Relaxed structures: amorphous Si19Se81

A learned potential made each cell by melting and quenching, and set its density. DFT then relaxed only the atoms.

A cell of the glass (Se64Si15), relaxed in r2SCAN-D3:
79
Lattice="13.7291 0 0 0 13.7291 0 0 0 13.7291" pbc="T T T"
Se 0.21 0.36 0.034
Se 10.093 5.63 0.367
Si 2.271 9.695 0.458
Si 12.039 6.831 0.569
Se 9.613 1.81 0.722
Se 4.542 9.86 0.739
Se 10.365 13.352 0.673
Se 3.416 1.645 1.303
Se 1.641 7.748 1.447
Se 11.767 8.952 1.428
Se 1.07 11.165 1.764
Se 13.141 5.484 2.044
Se 7.569 7.797 1.969
Se 3.956 13.291 2.225
Si 10.967 4.843 2.325
Se 1.7 2.743 2.413
Si 0.12 9.181 2.387
Se 10.823 2.582 2.652
Se 7.187 4.379 2.69
Se 6.142 13.529 3.009
Se 7.467 9.77 3.265
Si 8.066 6.289 3.623
Se 2.583 4.5 3.779
Se 10.264 6.007 4.167
Se 3.937 8.492 4.22
Se 12.828 12.539 4.181
Se 8.014 2.96 4.397
Se 0.04 8.85 4.668
Si 6.115 8.845 4.831
Se 10.73 12 5.1
Se 13.021 3.076 5.21
Se 6.046 0.116 5.306
Si 0.325 11.004 5.388
Se 2.463 11.861 5.392
Se 6.046 2.488 5.579
Si 1.484 3.699 5.583
Se 7.12 6.931 5.605
Si 3.63 9.976 5.94
Se 2.582 1.879 6.417
Se 5.823 10.474 6.416
Se 9.927 1.594 6.855
Si 10.864 13.23 7.034
Se 1.126 5.319 7.174
Si 12.938 4.06 7.272
Se 13.348 10.993 7.592
Se 10.946 5.028 7.704
Se 4.114 7.235 7.828
Se 2.617 9.051 7.774
Se 13.025 13.327 7.82
Se 6.52 0.96 8.487
Se 9.436 12.322 8.582
Si 8.793 0.794 8.68
Se 12.964 8.04 8.746
Se 1.904 2.235 8.757
Se 10.979 9.354 8.837
Se 13.151 2.528 8.944
Si 11.585 6.379 9.441
Se 5.666 7.802 9.487
Se 2.292 0.237 9.693
Se 5.055 4.079 9.979
Se 9.766 7.579 10.025
Se 6.203 13.259 10.385
Se 8.869 3.839 10.533
Se 9.582 1.6 10.676
Si 4.998 6.16 10.927
Se 12.732 5.282 11.08
Si 6.777 3.895 11.48
Se 4.932 0.969 11.688
Se 2.925 6.619 11.784
Se 2.047 2.982 11.971
Se 1.633 9.999 12.006
Se 2.993 11.942 12.103
Se 12.981 7.315 12.292
Se 5.023 10.811 12.344
Se 6.706 5.982 12.439
Se 13.632 2.538 12.809
Se 12.074 13.118 12.788
Se 6.456 2.217 13.004
Se 2.857 4.793 13.26

A cell of the glass (Se64Si15), relaxed in r2SCAN-D3:
79
Lattice="13.7291 0 0 0 13.7291 0 0 0 13.7291" pbc="T T T"
Si 5.745 10.896 0.345
Se 3.531 11.439 0.257
Se 5.042 1.158 0.442
Se 12.587 11.214 0.456
Se 13.056 8.939 0.704
Se 10.293 11.536 0.691
Se 1.468 0.6 0.86
Se 11.052 5.841 0.891
Se 10.776 3.505 1.095
Se 7.281 6.677 1.221
Si 4.061 3.023 1.279
Si 3.523 13.435 1.359
Se 8.497 3.02 1.487
Si 5.23 5.717 1.489
Se 1.955 2.568 2.074
Se 4.034 7.522 2.214
Se 6.563 10.377 2.417
Si 6.196 8.152 2.596
Se 0.569 8.735 2.719
Se 5.184 3.994 3.009
Se 8.549 1.272 3.073
Si 11.1 6.65 3.051
Se 10.003 8.673 3.228
Se 3.947 13.282 3.581
Se 12.984 0.252 3.913
Si 13.25 7.104 3.926
Se 2.3 11.594 3.89
Se 0.817 5.204 4.186
Se 9.742 5.312 4.319
Se 11.989 2.246 4.66
Si 8.896 7.401 4.757
Se 6.659 7.761 4.806
Se 3.371 9.806 4.879
Se 8.668 1.755 5.346
Se 12.254 12.232 5.317
Se 3.927 5.014 5.993
Se 13.318 7.859 6.089
Se 6.42 1.583 6.261
Si 0.441 5.753 6.375
Se 1.585 2.299 6.705
Si 13.046 2.476 6.704
Se 1.766 13.653 6.742
Se 9.622 7.512 6.904
Se 2.917 10.079 7.2
Si 13.334 12.992 7.2
Se 5.873 5.272 7.253
Se 9.462 9.831 7.302
Se 12.468 4.573 7.392
Se 2.288 5.576 7.691
Si 6.623 3.186 7.881
Se 12.197 0.973 8.187
Se 8.835 3.752 8.201
Se 4.846 10.771 8.262
Se 5.945 8.628 8.458
Se 13.34 11.161 8.56
Se 4.205 0.884 8.838
Si 7.994 9.488 8.984
Se 0.14 7.657 9.616
Se 5.81 2.34 9.883
Se 7.78 11.555 9.91
Se 2.428 1.249 10.315
Se 2.407 8.28 10.292
Si 9.123 3.275 10.417
Se 8.932 7.984 10.476
Se 7.075 6.443 10.555
Se 13.61 12.282 10.631
Se 11.349 3.169 10.919
Se 8.52 1.22 11.145
Se 2.086 12.776 11.107
Se 13.057 6.685 11.576
Se 7.972 4.709 11.821
Se 10.849 1.024 11.859
Si 7.726 10.74 12.049
Se 1.295 5.727 12.427
Se 5.96 9.332 12.449
Se 2.319 7.862 12.543
Se 9.696 9.847 12.773
Se 4.361 4.646 13.403
Se 7.184 12.532 13.368

A cell of the glass (Se64Si15), relaxed in r2SCAN-D3:
79
Lattice="13.7291 0 0 0 13.7291 0 0 0 13.7291" pbc="T T T"
Se 10.614 8.991 0.544
Se 2.417 11.669 0.989
Se 12.421 1.156 1.131
Si 6.452 3.956 1.076
Se 7.467 5.999 1.059
Si 0.84 1.943 1.346
Se 4.197 8.322 1.536
Se 0.725 4.229 1.561
Se 4.323 4.097 1.859
Se 12.836 11.368 1.858
Se 11.003 5.276 2.072
Si 3.957 10.507 2.181
Se 7.962 2.787 2.338
Se 5.909 11.679 2.446
Si 8.829 4.908 2.534
Si 11.471 9.697 2.552
Se 1.458 0.972 3.335
Se 3.877 1.301 3.467
Se 9.515 10.3 3.528
Se 4.604 5.38 3.869
Se 12.627 8.27 3.922
Se 3.215 10.395 4.317
Se 8.699 5.926 4.587
Si 5.046 11.787 4.558
Se 12.636 2.28 4.721
Se 10.29 2.462 4.936
Se 4.425 0.112 5.393
Se 13.584 11.591 5.383
Se 5.594 4.239 5.576
Si 12.304 9.723 5.659
Se 10.126 10.355 5.818
Se 6.727 10.877 5.793
Si 9.985 4.524 5.896
Se 12.054 5.388 6.367
Se 1.95 4.363 6.68
Se 2.891 7.761 6.697
Se 12.13 12.985 6.726
Se 13.27 1.253 6.769
Se 3.901 3.165 6.963
Se 2.957 11.218 7.626
Se 12.87 8.851 7.692
Se 8.832 3.881 7.772
Se 9.323 7.677 7.818
Si 11.507 7.023 7.885
Se 4.148 9.152 8.027
Se 6.456 11.669 8.044
Se 1.838 6.161 8.153
Se 9.221 0.424 8.518
Se 6.096 6.412 8.602
Si 8.319 5.858 8.769
Se 8.647 11.877 8.794
Se 2.431 12.42 9.55
Se 3.899 0.519 9.674
Se 12.094 5.833 9.729
Se 9.099 1.354 10.661
Si 6.617 6.963 10.75
Se 5.967 0.093 10.778
Se 7.088 9.205 10.764
Se 8.497 5.684 11.042
Se 11.385 1.784 11.136
Se 0.244 3.4 11.566
Se 11.854 7.301 11.61
Se 3.416 9.702 11.77
Se 13.043 10.608 11.79
Se 2.505 3.3 12.241
Se 4.913 6.462 12.193
Se 0.213 12.789 12.224
Se 6.114 3.123 12.676
Si 12.026 0.248 12.769
Se 3.819 11.749 12.842
Se 0.061 6.88 12.867
Se 5.965 0.739 13.013
Si 4.862 8.574 13.104
Se 6.973 9.433 13.109
Se 10.272 12.571 13.095
Si 13.277 4.674 13.374
Se 2.402 1.318 13.501
Se 11.043 4.302 13.61
Si 11.749 10.887 13.645

A cell of the glass (Se64Si15), relaxed in r2SCAN-D3:
79
Lattice="13.7291 0 0 0 13.7291 0 0 0 13.7291" pbc="T T T"
Se 10.229 6.089 0.561
Se 4.971 7.497 0.615
Se 10.275 2.337 0.738
Se 4.433 13.333 0.851
Si 8.039 6.531 0.983
Se 13.24 4.811 1.194
Si 0.705 2.857 1.387
Si 6.193 9.242 1.469
Si 9.644 4.248 1.779
Se 2.816 3.419 2.06
Se 7.418 4.624 2.091
Se 8.14 8.386 2.307
Se 0.156 8.024 2.61
Si 11.254 2.011 2.77
Se 2.385 7.433 2.828
Se 13.455 1.452 2.906
Se 12.138 11.278 3.056
Se 5.012 10.237 3.159
Se 0.388 10.26 3.519
Se 6.436 0.383 3.581
Se 10.788 4.04 3.75
Se 10.226 0.355 3.983
Se 8.286 1.764 3.982
Se 6.979 10.79 4.383
Se 10.499 10.489 4.65
Si 2.328 6.586 4.972
Se 0.949 4.77 5.22
Se 4.533 6.226 5.355
Se 3.689 2.075 5.584
Se 7.575 8.87 5.599
Si 5.391 0.568 5.654
Se 11.642 6.728 5.845
Se 4.226 12.385 6.203
Se 0.611 13.703 6.21
Se 1.411 7.995 6.52
Se 7.277 3.273 6.553
Se 11.781 10.38 6.617
Si 13.694 6.238 6.675
Si 2.798 0.352 6.778
Se 11.953 2.752 7.04
Se 6.876 1.059 7.311
Se 11.054 8.335 7.479
Se 4.228 5.335 7.565
Se 6.818 9.472 7.729
Si 13.53 1.306 7.891
Se 8.01 11.502 7.913
Se 6.433 4.861 8.09
Se 9.887 5.25 8.699
Se 1.511 2.494 8.856
Si 11.892 4.143 8.854
Se 13.696 5.577 8.885
Se 2.913 0.596 9.036
Se 12.505 13.471 9.187
Se 3.44 10.23 9.455
Se 9.431 11.264 9.777
Se 1.769 8.678 9.865
Se 8.973 1.258 10.094
Si 11.188 1.034 10.532
Se 5.223 9.357 10.772
Se 12.075 3.106 10.892
Se 9.566 8.168 10.909
Se 6.166 13.004 10.948
Se 9.758 5.807 11
Si 8.435 12.935 10.994
Se 12.785 10.397 11.726
Se 1.013 9.15 12.033
Se 3.652 4.389 12.084
Si 5.455 11.167 12.141
Se 11.479 13.469 12.414
Se 10.988 9.124 12.523
Se 0.085 5.434 12.723
Se 2.27 6.161 12.848
Se 6.73 6.869 12.876
Se 3.455 11.834 13.039
Se 9.283 12.948 13.119
Se 1.182 1.764 13.181
Se 5.049 1.526 13.381
Si 3.184 2.781 13.638
Se 7.108 10.609 13.598

A cell of the glass (Se64Si15), relaxed in r2SCAN-D3:
79
Lattice="13.7291 0 0 0 13.7291 0 0 0 13.7291" pbc="T T T"
Se 7.155 10.774 0.146
Se 4.075 2.278 0.358
Se 6.2 1.181 0.596
Se 8.928 12.251 0.6
Se 10.529 6.368 0.89
Se 13.586 8.259 1.165
Si 8.867 7.869 1.329
Se 3.49 5.658 1.541
Se 9.359 2.961 1.801
Se 7.292 6.409 2.139
Si 3.989 3.55 2.244
Si 9.216 5.173 2.318
Se 1.413 11.614 2.341
Si 9.171 11.46 2.726
Se 9.825 9.269 2.885
Si 0.685 9.53 2.859
Se 11.127 12.51 3.284
Se 5.909 3.09 3.42
Se 2.126 3.129 3.498
Se 2.401 8.178 3.526
Se 5.967 10.149 3.643
Se 4.06 13.476 3.705
Si 10.02 2.884 4
Se 7.374 12.032 4.018
Se 12.094 2.048 4.434
Si 2.244 12.266 4.385
Se 9.908 5.089 4.51
Si 2.869 1.369 4.778
Se 13.165 9.583 4.775
Si 10.794 0.257 5.009
Se 8.781 1.326 5.177
Se 1.062 0.179 5.48
Si 5.205 3.695 5.526
Se 4.195 5.736 5.522
Si 1.531 8.988 5.481
Se 7.499 7.664 5.81
Se 5.74 9.294 5.779
Se 2.748 10.81 6.134
Se 4.022 2.09 6.608
Si 6.084 6.149 6.716
Se 7.017 4.07 6.843
Se 11.418 12.744 6.815
Se 1.239 7.295 6.969
Se 9.876 8.7 7.845
Se 1.098 3.621 8.214
Se 8.017 12.114 8.231
Se 11.833 0.803 8.323
Se 12.12 8.349 8.324
Se 5.728 7.075 8.772
Se 5.911 12.58 9.032
Se 2.188 7.857 9.081
Se 1.363 1.539 9.205
Se 11.417 4.095 9.261
Se 3.685 6.115 9.408
Se 8.603 2.053 9.48
Se 13.588 5.073 9.537
Se 12.905 10.078 9.71
Se 5.315 10.382 9.801
Se 8.86 8.343 9.91
Si 10.255 0.522 9.981
Se 9.437 12.128 10.14
Se 8.49 6.044 10.213
Se 1.891 11.951 10.201
Se 3.392 1.628 10.505
Se 10.426 5.074 11.148
Si 3.642 10.907 11.239
Se 8.094 2.704 11.673
Se 13.495 8.996 11.667
Si 2.502 13.599 11.668
Se 6.624 0.821 12.103
Se 11.035 1.047 12.074
Se 2.949 8.912 12.15
Se 12.634 13.063 12.484
Se 5.07 7.806 12.716
Se 4.134 12.474 12.824
Se 4.349 5.658 13.007
Se 0.831 0.525 13.105
Se 8.34 8.904 13.098
Se 12.099 9.552 13.623

A cell of the glass (Se64Si15), relaxed in r2SCAN-D3:
79
Lattice="13.7291 0 0 0 13.7291 0 0 0 13.7291" pbc="T T T"
Se 9.601 4.43 0.108
Se 6.387 6.679 0.379
Se 13.031 1.301 0.507
Se 2.671 7.701 0.545
Se 6.174 9.03 0.523
Se 0.338 10.627 0.714
Se 1.206 4.27 0.756
Se 9.692 13.412 0.958
Se 12.271 6.931 1.134
Se 3.508 4.013 1.245
Se 9.718 9.762 1.462
Si 4.285 8.782 1.796
Se 11.837 13.521 1.898
Se 9.608 3.047 1.997
Si 0.255 2.627 2.073
Se 3.593 10.844 2.521
Si 6.512 6.33 2.642
Si 1.386 10.309 2.717
Se 8.098 10.505 2.986
Se 6.219 4.119 3.143
Se 1.713 1.511 3.416
Se 8.656 6.598 3.424
Si 8.472 4.33 3.534
Se 12.649 3.611 3.647
Se 1.1 8.231 3.63
Se 4.876 7.555 3.652
Se 0.225 11.587 4.225
Se 9.156 0.176 4.504
Se 9.535 11.566 4.549
Se 5.805 12.324 4.67
Si 0.516 2.685 4.972
Se 11.484 8.581 5.137
Si 13.594 9.487 5.065
Se 9.353 3.443 5.455
Si 7.301 13.641 5.806
Se 12.686 6.708 5.917
Se 5.985 1.787 5.973
Se 1.783 4.2 6.131
Se 4.288 12.263 6.493
Se 13.342 1.45 6.656
Si 7.521 3.217 6.835
Se 3.993 9.979 6.82
Se 6.382 5.181 7.072
Se 8.936 7.54 7.245
Se 0.571 9.678 7.223
Se 6.137 9.093 7.273
Se 9.903 11.849 7.651
Si 0.95 2.909 7.814
Se 13.669 7.49 7.922
Se 7.772 12.888 7.922
Si 7.845 6.056 8.596
Se 8.222 2.44 8.826
Se 10.235 8.748 8.811
Se 2.432 1.597 8.916
Se 13.589 4.382 9.169
Se 9.355 4.504 9.37
Se 3.982 3.278 9.481
Si 6.225 9.054 9.582
Se 10.755 12.016 9.859
Se 12.514 13.492 9.912
Se 5.165 13.431 10.126
Se 10.964 7.017 10.231
Se 6.732 6.957 10.37
Se 4.292 9.774 10.564
Se 7.677 10.52 10.6
Se 11.394 1.744 10.703
Se 13.264 3.012 11.085
Si 5.704 11.476 11.181
Se 3.233 4.439 11.376
Se 9.864 7.733 12.191
Si 4.947 0.375 12.292
Se 2.815 0.962 12.835
Se 6.082 2.287 12.829
Si 3.907 2.962 12.992
Se 2.033 9.625 13.104
Se 11.725 8.635 13.239
Se 5.691 12.216 13.342
Se 9.69 11.438 13.48
Se 11.874 5.032 13.617
